Relaxed surfaces of Er3Ru2Ge2Ga (Cmc21)

Miller indices refer to the conventional cell with roughly a = 4.3 Å, b = 10.7 Å, c = 13.8 Å. A slab's termination, or an adsorbate's site, needn't be the most stable one. Unless it was free, the lattice is the bulk crystal's, which may come from another functional.

A (010) slab (12 Er, 4 Ga, 8 Ge and 8 Ru atoms), relaxed in RPBE:
32
Lattice="4.2691 0 0 0 14.1313 0 0 0 24.3848" pbc="T T F"
Er 0 1.555 7.906
Er 0 5.568 7.895
Ge 2.135 7.699 8
Ga 2.135 13.444 7.974
Er 2.135 10.565 8.365
Ge 2.135 3.551 8.592
Ru 0 8.268 9.1
Ru 0 12.931 9.147
Ru 2.135 1.205 9.779
Ru 2.135 5.856 9.829
Ge 0 10.582 10.393
Er 0 3.543 10.699
Ge 0 0.576 10.928
Ga 0 6.532 10.964
Er 2.135 8.645 11.324
Er 2.135 12.551 11.268
Er 2.135 1.579 13.061
Er 2.135 5.485 13.117
Ga 0 13.598 13.42
Ge 0 7.642 13.457
Er 0 10.609 13.686
Ge 0 3.516 13.992
Ru 2.135 8.271 14.606
Ru 2.135 12.922 14.555
Ru 0 5.865 15.238
Ru 0 1.203 15.285
Ge 2.135 10.617 15.793
Er 2.135 3.5 16.02
Ge 2.135 0.633 16.385
Ga 2.135 6.379 16.411
Er 0 8.621 16.478
Er 0 12.633 16.49

A (010) slab with N added as an adsorbate (24 Er, 8 Ga, 16 Ge, 1 N and 16 Ru atoms), relaxed in RPBE with the first 36 atoms held:
65
Lattice="8.5382 0 0 0 14.1313 0 0 0 24.3848" pbc="T T F"
Er 0 5.568 6.645
Er 4.269 5.568 6.645
Er 0 1.555 6.656
Er 4.269 1.555 6.656
Ga 2.135 13.444 6.724
Ga 6.404 13.444 6.724
Ge 2.135 7.699 6.75
Ge 6.404 7.699 6.75
Er 2.135 10.565 7.115
Er 6.404 10.565 7.115
Ge 2.135 3.551 7.342
Ge 6.404 3.551 7.342
Ru 0 8.268 7.85
Ru 4.269 8.268 7.85
Ru 0 12.931 7.897
Ru 4.269 12.931 7.897
Ru 2.135 1.205 8.529
Ru 6.404 1.205 8.529
Ru 2.135 5.856 8.579
Ru 6.404 5.856 8.579
Ge 0 10.582 9.143
Ge 4.269 10.582 9.143
Er 0 3.543 9.449
Er 4.269 3.543 9.449
Ge 0 0.576 9.678
Ge 4.269 0.576 9.678
Ga 0 6.532 9.714
Ga 4.269 6.532 9.714
Er 2.135 12.551 10.018
Er 6.404 12.551 10.018
Er 2.135 8.645 10.074
Er 6.404 8.645 10.074
Er 2.135 1.579 11.811
Er 6.404 1.579 11.811
Er 2.135 5.485 11.867
Er 6.404 5.485 11.867
Ge 0.008 7.64 12.22
Ge 4.268 7.638 12.201
Ga 0.009 13.591 12.179
Ga 4.27 13.601 12.162
Er 4.345 10.606 12.369
Er 8.357 10.609 12.377
Ge 0.001 3.516 12.714
Ge 4.271 3.516 12.767
Ru 6.386 8.303 13.343
Ru 2.151 12.923 13.322
Ru 6.385 12.9 13.302
Ru 2.145 8.275 13.365
Ru 0.004 1.2 14.043
Ru 4.277 1.21 14.009
Ru 0.02 5.863 14.014
Ru 4.253 5.858 13.955
Ge 2.077 10.614 14.278
Ge 6.425 10.617 14.516
Er 2.099 3.527 14.768
Er 6.444 3.503 14.771
Ge 6.395 0.647 15.118
Ge 2.165 0.665 15.107
Ga 6.386 6.378 15.125
Ga 2.173 6.387 15.184
Er 0.011 8.544 15.186
Er 0.016 12.692 15.191
Er 4.355 8.71 15.391
Er 4.356 12.555 15.387
N 5.121 10.631 16.001

A (010) slab with N added as an adsorbate (24 Er, 8 Ga, 16 Ge, 1 N and 16 Ru atoms), relaxed in RPBE with the first 36 atoms held:
65
Lattice="8.5382 0 0 0 14.1313 0 0 0 24.3848" pbc="T T F"
Er 0 5.568 6.645
Er 4.269 5.568 6.645
Er 0 1.555 6.656
Er 4.269 1.555 6.656
Ga 2.135 13.444 6.724
Ga 6.404 13.444 6.724
Ge 2.135 7.699 6.75
Ge 6.404 7.699 6.75
Er 2.135 10.565 7.115
Er 6.404 10.565 7.115
Ge 2.135 3.551 7.342
Ge 6.404 3.551 7.342
Ru 0 8.268 7.85
Ru 4.269 8.268 7.85
Ru 0 12.931 7.897
Ru 4.269 12.931 7.897
Ru 2.135 1.205 8.529
Ru 6.404 1.205 8.529
Ru 2.135 5.856 8.579
Ru 6.404 5.856 8.579
Ge 0 10.582 9.143
Ge 4.269 10.582 9.143
Er 0 3.543 9.449
Er 4.269 3.543 9.449
Ge 0 0.576 9.678
Ge 4.269 0.576 9.678
Ga 0 6.532 9.714
Ga 4.269 6.532 9.714
Er 2.135 12.551 10.018
Er 6.404 12.551 10.018
Er 2.135 8.645 10.074
Er 6.404 8.645 10.074
Er 2.135 1.579 11.811
Er 6.404 1.579 11.811
Er 2.135 5.485 11.867
Er 6.404 5.485 11.867
Ge 4.31 7.63 12.239
Ge 8.497 7.63 12.239
Ga 0.019 13.58 12.154
Ga 4.25 13.58 12.154
Er 0.109 10.58 12.417
Er 4.16 10.58 12.417
Ge 0.006 3.508 12.729
Ge 4.263 3.508 12.729
Ru 2.135 8.297 13.211
Ru 2.135 12.909 13.347
Ru 6.404 13.015 13.266
Ru 6.404 8.238 13.451
Ru 4.286 1.197 14.016
Ru 8.522 1.197 14.016
Ru 4.29 5.84 13.984
Ru 8.518 5.84 13.984
Ge 6.404 10.685 14.311
Ge 2.135 10.576 14.582
Er 6.404 3.513 14.747
Er 2.135 3.552 14.77
Ge 2.135 0.686 15.077
Ga 2.135 6.445 15.056
Ge 6.404 0.646 15.156
Er 0.006 12.631 15.201
Er 4.263 12.631 15.201
Ga 6.404 6.328 15.337
Er 4.316 8.64 15.402
Er 8.491 8.64 15.402
N 6.404 8.246 15.79
